Relaxed surfaces of Na3TaSe4 (I-43m)

Miller indices refer to the conventional cell with roughly a = 7.4 Å. A slab's termination, or an adsorbate's site, needn't be the most stable one. Unless it was free, the lattice is the bulk crystal's, which may come from another functional.

A (110) slab (18 Na, 24 Se and 6 Ta atoms), relaxed in r2SCAN+rVV10 with the first 24 atoms held:
48
Lattice="7.3983 0 0 0 10.4628 0 0 0 30.5943" pbc="T T F"
Se 2.31 0 12.031
Se 6.009 5.231 12.031
Na 0 2.616 12.681
Na 3.699 2.616 12.681
Na 0 7.847 12.681
Na 3.699 7.847 12.681
Se 6.009 0 13.332
Se 2.31 5.231 13.332
Ta 0 0 15.297
Na 3.699 0 15.297
Se 1.389 1.965 15.297
Se 5.089 3.266 15.297
Na 0 5.231 15.297
Ta 3.699 5.231 15.297
Se 5.089 7.196 15.297
Se 1.389 8.498 15.297
Se 6.009 0 17.262
Se 2.31 5.231 17.262
Na 0 2.616 17.913
Na 3.699 2.616 17.913
Na 0 7.847 17.913
Na 3.699 7.847 17.913
Se 2.31 0 18.564
Se 6.009 5.231 18.564
Se 2.588 0 8.034
Na 3.588 2.806 8.008
Na 3.588 7.657 8.008
Se 5.415 5.231 8.145
Se 1.206 3.333 9.802
Se 1.206 7.13 9.802
Na 0.16 0 9.865
Ta 7.126 5.231 9.882
Ta 3.787 0 10.124
Se 5.19 1.934 10.227
Se 5.19 8.529 10.227
Na 3.449 5.231 10.462
Na 3.449 5.231 20.133
Se 5.19 1.934 20.367
Se 5.19 8.529 20.367
Ta 3.787 0 20.47
Na 0.16 0 20.729
Ta 7.126 5.231 20.713
Se 1.206 3.333 20.792
Se 1.206 7.13 20.792
Se 5.415 5.231 22.449
Se 2.588 0 22.561
Na 3.588 2.806 22.586
Na 3.588 7.657 22.586

A (110) slab (9 Na, 12 Se and 3 Ta atoms), relaxed in r2SCAN+rVV10 with the first 11 atoms held:
24
Lattice="6.4072 0 0 -2.1357 6.0407 0 0 0 29.9436" pbc="T T F"
Se 1.333 1.886 12.031
Na 4.271 1.51 12.681
Na 0 4.531 12.681
Se 3.469 4.906 13.332
Ta 0 0 15.297
Se 2.407 0 15.297
Se -0.802 2.269 15.297
Na 2.136 3.02 15.297
Se 3.469 4.906 17.262
Na 4.271 1.51 17.913
Na 0 4.531 17.913
Na 4.142 0.983 7.813
Na -0.454 4.233 7.813
Se 1.08 1.528 8.02
Ta 1.985 2.807 9.935
Se 4.402 2.908 9.883
Se 1.274 5.12 9.883
Na 4.141 5.856 10.529
Se 1.391 1.968 18.422
Se 4.667 3.229 20.347
Se 1.488 5.476 20.347
Ta 2.264 3.202 20.359
Na 0.142 0.2 20.803
Se 1.553 2.197 22.362

A (100) slab (9 Na, 12 Se and 3 Ta atoms), relaxed in r2SCAN+rVV10 with the first 8 atoms held:
24
Lattice="7.3983 0 0 0 7.3983 0 0 0 25.0773" pbc="T T F"
Se 5.089 2.31 11.149
Se 2.31 5.089 11.149
Na 0 0 12.539
Na 3.699 0 12.539
Na 0 3.699 12.539
Ta 3.699 3.699 12.539
Se 2.31 2.31 13.928
Se 5.089 5.089 13.928
Se 5.974 1.425 7.403
Se 1.425 5.974 7.403
Ta 0 0 8.701
Na 3.699 0 8.786
Na 0 3.699 8.786
Na 3.699 3.699 8.96
Se 1.413 1.413 10.086
Se 5.985 5.985 10.086
Se 5.985 1.413 14.991
Se 1.413 5.985 14.991
Na 3.699 3.699 16.117
Na 3.699 0 16.292
Na 0 3.699 16.292
Ta 0 0 16.377
Se 1.425 1.425 17.674
Se 5.974 5.974 17.674

A (411) slab (18 Na, 24 Se and 6 Ta atoms), relaxed in r2SCAN+rVV10 with the first 21 atoms held:
48
Lattice="10.4628 0 0 -5.2314 11.0975 0 0 0 26.8941" pbc="T T F"
Se 0 5.083 11.159
Na -2.616 9.864 11.376
Na 2.616 9.864 11.376
Ta 0 1.233 12.248
Na 5.231 1.233 12.248
Se 0 8.788 12.469
Se 3.266 6.628 12.681
Se 7.196 6.628 12.681
Se 5.231 10.015 12.903
Na 2.616 3.699 13.12
Na 7.847 3.699 13.12
Na 0 6.165 13.991
Ta 5.231 6.165 13.991
Se 0 2.623 14.213
Se 3.266 0.463 14.425
Se 7.196 0.463 14.425
Se 5.231 3.849 14.646
Na -2.616 8.631 14.863
Na 2.616 8.631 14.863
Na 0 0 15.735
Ta 5.231 0 15.735
Se 3.532 2.669 7.331
Se 7.465 3.19 7.547
Na -1.715 10.808 7.865
Ta 5.479 2.529 8.715
Na -0.485 2.373 8.834
Se -1.923 7.959 9.157
Se 2.112 7.718 9.279
Se 5.637 0.274 9.541
Na 2.525 4.609 9.499
Na 7.838 5.08 9.74
Na 5.069 7.081 10.532
Ta 0.06 7.418 10.475
Se 5.183 4.031 10.624
Se 1.865 1.635 10.754
Se 8.432 1.675 11.089
Se 5.246 7.639 15.935
Se 1.969 5.095 16.298
Se 0.002 8.76 16.318
Na 2.601 2.281 16.575
Na 7.757 2.425 16.621
Se -1.938 5.254 16.553
Na 4.74 5.069 17.279
Ta 0.065 4.366 17.624
Se 5.193 1.378 17.68
Se -0.023 1.952 17.894
Na -1.118 7.373 18.505
Se 0.277 5.298 19.765

A (310) slab (15 Na, 20 Se and 5 Ta atoms), relaxed in r2SCAN+rVV10 with the first 14 atoms held:
40
Lattice="7.3983 0 0 -3.6992 11.6978 0 0 0 27.7734" pbc="T T F"
Se 2.31 6.14 12.129
Se 1.389 9.94 12.426
Na 0 3.509 12.717
Na 3.699 3.509 12.717
Se -2.31 8.776 13.008
Se 2.31 0.879 13.305
Na 0 7.019 13.887
Ta 3.699 7.019 13.887
Se 6.009 1.461 14.469
Se 5.089 5.261 14.765
Na 0 10.528 15.056
Na 3.699 10.528 15.056
Se 1.389 4.097 15.347
Se 2.31 7.897 15.644
Se 5.708 3.716 7.483
Se 1.026 6.666 8.221
Na 3.442 1.781 8.425
Na -0.28 1.266 8.706
Ta -0.204 4.794 9.056
Na 3.434 5.17 9.33
Se -1.642 10.879 9.732
Se 1.393 3.16 9.918
Na -0.236 8.132 10.596
Se 5.07 1.617 10.699
Na 3.39 8.499 10.754
Se -1.528 5.543 10.905
Ta -0.133 11.618 11.536
Na 7.267 0.122 12.099
Ta 0.007 2.354 16.256
Se 1.499 0.616 16.992
Se -1.231 8.278 16.998
Na 3.997 6.159 17.432
Se 1.756 10.862 17.41
Na 0.268 5.746 17.546
Se 6.057 3.28 18.012
Ta 0.466 9.164 18.542
Na 3.88 1.128 18.681
Na 4.231 9.867 18.772
Se 1.957 7.443 19.332
Se -0.64 10.258 20.314
